Relaxed structures from a DFT study of HfCl4 adsorbed on 4H-SiC(000-1), with one H on each top C atom

They can include metastable forms and reference structures, such as a clean host or a free molecule. Learned potentials proposed many of the starting structures, and made any amorphous part.

A slab (C48Cl4H24HfSi48), relaxed in r2SCAN+rVV10 with the first 36 atoms held:
125
Lattice="10.6518 0 0 -5.3259 9.2248 0 0 0 32" pbc="T T F"
H 0 0 5
H 5.326 0 5
H 2.663 1.537 5
H 7.989 1.537 5
H 0 3.075 5
H 5.326 3.075 5
H -2.663 4.612 5
H 2.663 4.612 5
H 0 6.15 5
H 5.326 6.15 5
H -2.663 7.687 5
H 2.663 7.687 5
Si 0 0 6.491
Si 5.326 0 6.491
Si 2.663 1.537 6.491
Si 7.989 1.537 6.491
Si 0 3.075 6.491
Si 5.326 3.075 6.491
Si -2.663 4.612 6.491
Si 2.663 4.612 6.491
Si 0 6.15 6.491
Si 5.326 6.15 6.491
Si -2.663 7.687 6.491
Si 2.663 7.687 6.491
C 3.551 0 7.114
C 8.877 0 7.114
C 0.888 1.537 7.114
C 6.213 1.537 7.114
C -1.775 3.075 7.114
C 3.551 3.075 7.114
C 0.888 4.612 7.114
C 6.213 4.612 7.114
C -1.775 6.15 7.114
C 3.551 6.15 7.114
C -4.438 7.687 7.114
C 0.888 7.687 7.114
Si 3.551 0 9.005
Si 8.877 0 9.005
Si 0.888 1.537 9.005
Si 6.214 1.537 9.005
Si -1.775 3.075 9.005
Si 3.551 3.075 9.005
Si 0.888 4.612 9.005
Si 6.214 4.612 9.005
Si -1.775 6.15 9.005
Si 3.551 6.15 9.005
Si -4.438 7.687 9.005
Si 0.888 7.687 9.005
C 0 0 9.639
C 5.326 -0.001 9.64
C 2.663 1.537 9.639
C 7.989 1.537 9.639
C 0 3.075 9.64
C 5.326 3.075 9.639
C -2.663 4.612 9.64
C 2.663 4.612 9.64
C 0 6.149 9.64
C 5.326 6.15 9.639
C -2.663 7.687 9.64
C 2.663 7.687 9.64
Si 0 0 11.523
Si 5.326 0 11.523
Si 2.663 1.537 11.522
Si 7.989 1.537 11.522
Si 0 3.074 11.523
Si 5.326 3.075 11.523
Si -2.663 4.612 11.523
Si 2.663 4.612 11.523
Si 0 6.149 11.524
Si 5.326 6.149 11.522
Si -2.663 7.687 11.523
Si 2.663 7.687 11.523
C 1.775 0 12.153
C 7.102 0 12.152
C -0.888 1.537 12.153
C 4.438 1.537 12.153
C 1.776 3.074 12.152
C 7.101 3.074 12.153
C -0.887 4.612 12.155
C 4.439 4.612 12.153
C -3.551 6.149 12.152
C 1.775 6.149 12.155
C -0.887 7.687 12.155
C 4.439 7.687 12.153
Si 1.775 0 14.044
Si 7.102 0 14.043
Si -0.887 1.537 14.044
Si 4.439 1.537 14.044
Si 1.776 3.074 14.043
Si 7.101 3.074 14.044
Si -0.889 4.609 14.046
Si 4.439 4.612 14.044
Si -3.551 6.149 14.043
Si 1.779 6.149 14.046
Si -0.889 7.69 14.046
Si 4.439 7.687 14.044
C 0 0 14.641
C 5.327 0.001 14.64
C 2.663 1.536 14.641
C 7.989 1.538 14.641
C 0.002 3.073 14.639
C 5.326 3.075 14.641
C 2.664 4.61 14.639
C 7.987 4.613 14.64
C 0 6.149 14.64
C 5.325 6.149 14.641
C -2.665 7.686 14.639
C 2.664 7.689 14.64
H 0 0 15.742
H 5.33 0.004 15.74
H 2.663 1.537 15.742
H 7.989 1.538 15.743
H 0.005 3.069 15.74
H 5.326 3.075 15.742
H 2.666 4.606 15.74
H 7.983 4.613 15.74
H 5.326 6.149 15.743
H 0 6.15 15.743
H -2.669 7.686 15.74
H 2.665 7.693 15.74
Cl -1.09 4.232 18.224
Cl 2.186 6.128 18.21
Cl -1.094 8.015 18.211
Hf 0.003 6.127 18.942
Cl 0.007 6.134 21.24

A slab (C48Cl4H24HfSi48), relaxed in r2SCAN+rVV10 with the first 36 atoms held:
125
Lattice="10.6518 0 0 -5.3259 9.2248 0 0 0 32" pbc="T T F"
H 0 0 5
H 5.326 0 5
H 2.663 1.537 5
H 7.989 1.537 5
H 0 3.075 5
H 5.326 3.075 5
H -2.663 4.612 5
H 2.663 4.612 5
H 0 6.15 5
H 5.326 6.15 5
H -2.663 7.687 5
H 2.663 7.687 5
Si 0 0 6.491
Si 5.326 0 6.491
Si 2.663 1.537 6.491
Si 7.989 1.537 6.491
Si 0 3.075 6.491
Si 5.326 3.075 6.491
Si -2.663 4.612 6.491
Si 2.663 4.612 6.491
Si 0 6.15 6.491
Si 5.326 6.15 6.491
Si -2.663 7.687 6.491
Si 2.663 7.687 6.491
C 3.551 0 7.114
C 8.877 0 7.114
C 0.888 1.537 7.114
C 6.213 1.537 7.114
C -1.775 3.075 7.114
C 3.551 3.075 7.114
C 0.888 4.612 7.114
C 6.213 4.612 7.114
C -1.775 6.15 7.114
C 3.551 6.15 7.114
C -4.438 7.687 7.114
C 0.888 7.687 7.114
Si 3.551 0 9.005
Si 8.877 0 9.005
Si 0.888 1.537 9.005
Si 6.214 1.537 9.005
Si -1.775 3.075 9.005
Si 3.551 3.075 9.005
Si 0.888 4.612 9.005
Si 6.214 4.612 9.005
Si -1.775 6.15 9.005
Si 3.551 6.15 9.005
Si -4.438 7.687 9.005
Si 0.888 7.687 9.005
C 0 0 9.639
C 5.326 0 9.639
C 2.663 1.538 9.639
C 7.989 1.537 9.64
C 0 3.075 9.64
C 5.326 3.075 9.64
C -2.663 4.612 9.639
C 2.663 4.612 9.639
C 0 6.15 9.64
C 5.326 6.15 9.64
C -2.663 7.687 9.64
C 2.663 7.687 9.639
Si 0 0 11.523
Si 5.326 0 11.523
Si 2.663 1.538 11.522
Si 7.989 1.537 11.523
Si 0 3.075 11.523
Si 5.326 3.075 11.523
Si -2.663 4.612 11.523
Si 2.663 4.612 11.523
Si 5.326 6.15 11.523
Si 0 6.15 11.523
Si -2.663 7.688 11.523
Si 2.663 7.687 11.522
C 1.775 0 12.152
C 7.101 0 12.153
C -0.887 1.538 12.154
C 4.438 1.537 12.153
C 1.776 3.075 12.153
C 7.101 3.075 12.153
C -0.888 4.612 12.153
C 4.439 4.612 12.154
C -3.55 6.15 12.153
C 1.776 6.15 12.153
C -0.888 7.687 12.154
C 4.438 7.688 12.152
Si 1.775 0.001 14.043
Si 7.101 -0.001 14.044
Si -0.888 1.538 14.045
Si 4.438 1.537 14.044
Si 1.776 3.075 14.044
Si 7.1 3.072 14.044
Si -0.884 4.612 14.044
Si 4.439 4.613 14.046
Si 1.776 6.15 14.044
Si -3.552 6.153 14.043
Si -0.888 7.687 14.046
Si 4.438 7.688 14.043
C 0 0 14.641
C 5.326 0 14.642
C 2.663 1.538 14.641
C 7.988 1.536 14.639
C 0.001 3.075 14.64
C 5.326 3.074 14.64
C -2.663 4.613 14.638
C 2.664 4.612 14.642
C 0.002 6.15 14.64
C 5.326 6.152 14.639
C -2.664 7.689 14.639
C 2.663 7.687 14.641
H 0 0 15.743
H 5.326 0 15.743
H 2.663 1.537 15.742
H 7.986 1.534 15.74
H 0.005 3.076 15.74
H 5.325 3.071 15.741
H -2.662 4.612 15.741
H 2.663 4.612 15.743
H 0.005 6.149 15.74
H 5.324 6.156 15.739
H -2.667 7.692 15.739
H 2.664 7.687 15.742
Cl 9.035 2.763 18.225
Cl 5.774 4.681 18.221
Cl -1.585 6.547 18.218
Hf -2.694 4.665 18.949
Cl -2.697 4.674 21.248

A slab (C48Cl4H24HfSi48), relaxed in r2SCAN+rVV10 with the first 36 atoms held:
125
Lattice="10.6518 0 0 -5.3259 9.2248 0 0 0 32" pbc="T T F"
H 0 0 5
H 5.326 0 5
H 2.663 1.537 5
H 7.989 1.537 5
H 0 3.075 5
H 5.326 3.075 5
H -2.663 4.612 5
H 2.663 4.612 5
H 0 6.15 5
H 5.326 6.15 5
H -2.663 7.687 5
H 2.663 7.687 5
Si 0 0 6.491
Si 5.326 0 6.491
Si 2.663 1.537 6.491
Si 7.989 1.537 6.491
Si 0 3.075 6.491
Si 5.326 3.075 6.491
Si -2.663 4.612 6.491
Si 2.663 4.612 6.491
Si 0 6.15 6.491
Si 5.326 6.15 6.491
Si -2.663 7.687 6.491
Si 2.663 7.687 6.491
C 3.551 0 7.114
C 8.877 0 7.114
C 0.888 1.537 7.114
C 6.213 1.537 7.114
C -1.775 3.075 7.114
C 3.551 3.075 7.114
C 0.888 4.612 7.114
C 6.213 4.612 7.114
C -1.775 6.15 7.114
C 3.551 6.15 7.114
C -4.438 7.687 7.114
C 0.888 7.687 7.114
Si 3.551 0 9.005
Si 8.877 0 9.005
Si 0.888 1.538 9.005
Si 6.214 1.537 9.005
Si -1.775 3.075 9.005
Si 3.551 3.075 9.005
Si 0.888 4.612 9.005
Si 6.214 4.612 9.005
Si -1.775 6.15 9.005
Si 3.551 6.15 9.005
Si -4.438 7.687 9.005
Si 0.888 7.687 9.005
C 0 0 9.639
C 5.326 0 9.64
C 2.663 1.537 9.639
C 7.989 1.537 9.639
C 0 3.075 9.64
C 5.326 3.075 9.639
C -2.663 4.612 9.64
C 2.663 4.612 9.639
C 0 6.15 9.64
C 5.326 6.15 9.64
C -2.663 7.687 9.64
C 2.663 7.687 9.639
Si 0 0 11.522
Si 5.326 0 11.523
Si 2.663 1.538 11.522
Si 7.989 1.537 11.522
Si 0 3.075 11.523
Si 5.326 3.075 11.522
Si -2.663 4.613 11.524
Si 2.663 4.612 11.522
Si 0 6.15 11.524
Si 5.326 6.15 11.523
Si -2.663 7.687 11.524
Si 2.663 7.687 11.522
C 1.775 0 12.153
C 7.102 0 12.152
C -0.888 1.537 12.153
C 4.438 1.538 12.152
C 1.776 3.075 12.152
C 7.101 3.075 12.153
C -0.888 4.612 12.155
C 4.438 4.612 12.152
C 1.776 6.15 12.153
C -3.551 6.15 12.154
C -0.888 7.687 12.155
C 4.438 7.688 12.152
Si 1.775 0.001 14.043
Si 7.102 0.001 14.043
Si -0.887 1.537 14.043
Si 4.438 1.538 14.043
Si 1.776 3.075 14.043
Si 7.101 3.074 14.043
Si -0.887 4.611 14.047
Si 4.437 4.612 14.042
Si 1.776 6.15 14.044
Si 7.099 6.15 14.046
Si -0.887 7.689 14.046
Si 4.437 7.688 14.043
C 0 -0.001 14.641
C 5.327 0.002 14.637
C 2.663 1.537 14.641
C 7.989 1.538 14.641
C 0.001 3.073 14.638
C 5.326 3.076 14.64
C 2.663 4.612 14.64
C 7.988 4.612 14.641
C 0.001 6.15 14.642
C 5.323 6.15 14.637
C -2.663 7.688 14.641
C 2.662 7.688 14.641
H 5.33 0.008 15.737
H 2.664 1.536 15.742
H 7.99 1.539 15.742
H 0.005 3.069 15.738
H 5.326 3.076 15.742
H 2.662 4.612 15.742
H 7.981 4.601 15.742
H 0.013 6.15 15.743
H 5.317 6.149 15.736
H -2.67 7.7 15.742
H 2.662 7.688 15.742
H -5.326 9.223 15.742
Cl -0.829 4.267 18.226
Cl 6.633 6.28 18.242
Cl -0.682 8.036 18.226
Hf -1.84 6.194 18.977
Cl -1.83 6.195 21.276

A slab (C48Cl4H24HfSi48), relaxed in r2SCAN+rVV10 with the first 36 atoms held:
125
Lattice="10.6518 0 0 -5.3259 9.2248 0 0 0 32" pbc="T T F"
H 0 0 5
H 5.326 0 5
H 2.663 1.537 5
H 7.989 1.537 5
H 0 3.075 5
H 5.326 3.075 5
H -2.663 4.612 5
H 2.663 4.612 5
H 0 6.15 5
H 5.326 6.15 5
H -2.663 7.687 5
H 2.663 7.687 5
Si 0 0 6.491
Si 5.326 0 6.491
Si 2.663 1.537 6.491
Si 7.989 1.537 6.491
Si 0 3.075 6.491
Si 5.326 3.075 6.491
Si -2.663 4.612 6.491
Si 2.663 4.612 6.491
Si 0 6.15 6.491
Si 5.326 6.15 6.491
Si -2.663 7.687 6.491
Si 2.663 7.687 6.491
C 3.551 0 7.114
C 8.877 0 7.114
C 0.888 1.537 7.114
C 6.213 1.537 7.114
C -1.775 3.075 7.114
C 3.551 3.075 7.114
C 0.888 4.612 7.114
C 6.213 4.612 7.114
C -1.775 6.15 7.114
C 3.551 6.15 7.114
C -4.438 7.687 7.114
C 0.888 7.687 7.114
Si 3.551 0 9.005
Si 8.877 0 9.005
Si 0.888 1.537 9.005
Si 6.214 1.537 9.005
Si -1.775 3.075 9.005
Si 3.551 3.075 9.005
Si 0.888 4.612 9.005
Si 6.214 4.612 9.005
Si -1.775 6.15 9.005
Si 3.551 6.15 9.005
Si -4.438 7.687 9.005
Si 0.888 7.687 9.005
C 0 0 9.639
C 5.326 0 9.639
C 2.663 1.538 9.639
C 7.989 1.537 9.639
C 0 3.075 9.639
C 5.326 3.075 9.639
C -2.663 4.612 9.639
C 2.663 4.612 9.639
C 0 6.15 9.639
C 5.326 6.15 9.639
C -2.663 7.687 9.639
C 2.663 7.687 9.639
Si 0 0 11.522
Si 5.326 0 11.522
Si 2.663 1.537 11.523
Si 7.989 1.537 11.522
Si 0 3.075 11.523
Si 5.326 3.075 11.523
Si -2.663 4.612 11.522
Si 2.663 4.612 11.523
Si 0 6.15 11.522
Si 5.326 6.149 11.522
Si -2.663 7.687 11.522
Si 2.663 7.687 11.522
C 1.775 0 12.152
C 7.101 0 12.153
C -0.888 1.537 12.152
C 4.438 1.537 12.153
C 1.775 3.075 12.155
C 7.102 3.075 12.152
C -0.888 4.612 12.152
C 4.438 4.612 12.153
C -3.551 6.15 12.153
C 1.775 6.15 12.153
C -0.888 7.688 12.151
C 4.438 7.686 12.152
Si 7.101 0 14.045
Si 4.439 1.538 14.044
Si 9.764 1.536 14.043
Si 1.775 3.075 14.046
Si 7.102 3.075 14.043
Si -0.889 4.614 14.042
Si 4.439 4.612 14.043
Si -3.551 6.15 14.045
Si 1.774 6.15 14.044
Si -0.889 7.688 14.041
Si 4.437 7.686 14.042
Si -3.552 9.223 14.043
C 5.325 0 14.641
C 2.662 1.536 14.64
C 7.989 1.537 14.641
C -0.002 3.075 14.639
C 5.327 3.075 14.638
C -2.663 4.612 14.641
C 2.663 4.613 14.64
C 5.325 6.149 14.641
C -0.002 6.151 14.635
C -2.663 7.687 14.64
C 2.663 7.687 14.641
C 5.325 9.223 14.636
H 5.324 0 15.742
H 2.667 1.525 15.742
H 7.99 1.538 15.743
H -0.014 3.076 15.74
H 5.33 3.076 15.738
H -2.661 4.611 15.742
H 2.67 4.623 15.742
H 5.324 6.149 15.742
H -0.006 6.155 15.735
H -2.663 7.689 15.742
H 2.663 7.685 15.743
H 5.324 9.218 15.735
Cl 0.509 1.266 18.226
Cl 0.726 5.028 18.233
Cl 3.88 2.962 18.3
Hf 1.69 3.084 18.998
Cl 1.628 3.085 21.296
